Relaxed crystal structures

ZrGe (Pnma), relaxed in r2SCAN+rVV10:
{"group": "Pnma", "cell": {"a": 7.081, "b": 3.904, "c": 5.395}, "sites": [["Zr", "4c", 0.1771, 0.25, 0.1311], ["Ge", "4c", 0.0475, 0.25, 0.6527]]}

TiSi (Pnma), relaxed in r2SCAN+rVV10:
{"group": "Pnma", "cell": {"a": 6.492, "b": 3.626, "c": 4.982}, "sites": [["Ti", "4c", 0.1758, 0.25, 0.1284], ["Si", "4c", 0.0441, 0.25, 0.645]]}

YGe (Cmcm), relaxed in r2SCAN+rVV10:
{"group": "Cmcm", "cell": {"a": 4.274, "b": 10.692, "c": 3.941}, "sites": [["Y", "4c", 0, 0.1385, 0.25], ["Ge", "4c", 0, 0.4154, 0.25]]}

MoGe (P213), relaxed in r2SCAN+rVV10:
{"group": "P2_13", "cell": {"a": 4.958}, "sites": [["Mo", "4a", 0.1135, 0.1135, 0.1135], ["Ge", "4a", 0.4028, 0.4028, 0.4028]]}

TiGe (P213), relaxed in r2SCAN+rVV10:
{"group": "P2_13", "cell": {"a": 5.054}, "sites": [["Ti", "4a", 0.1078, 0.1078, 0.1078], ["Ge", "4a", 0.4076, 0.4076, 0.4076]]}

BaGe (Pnma), relaxed in r2SCAN+rVV10:
{"group": "Pnma", "cell": {"a": 9.389, "b": 4.255, "c": 6.408}, "sites": [["Ba", "4c", 0.1823, 0.25, 0.1035], ["Ge", "4c", 0.0273, 0.25, 0.6129]]}
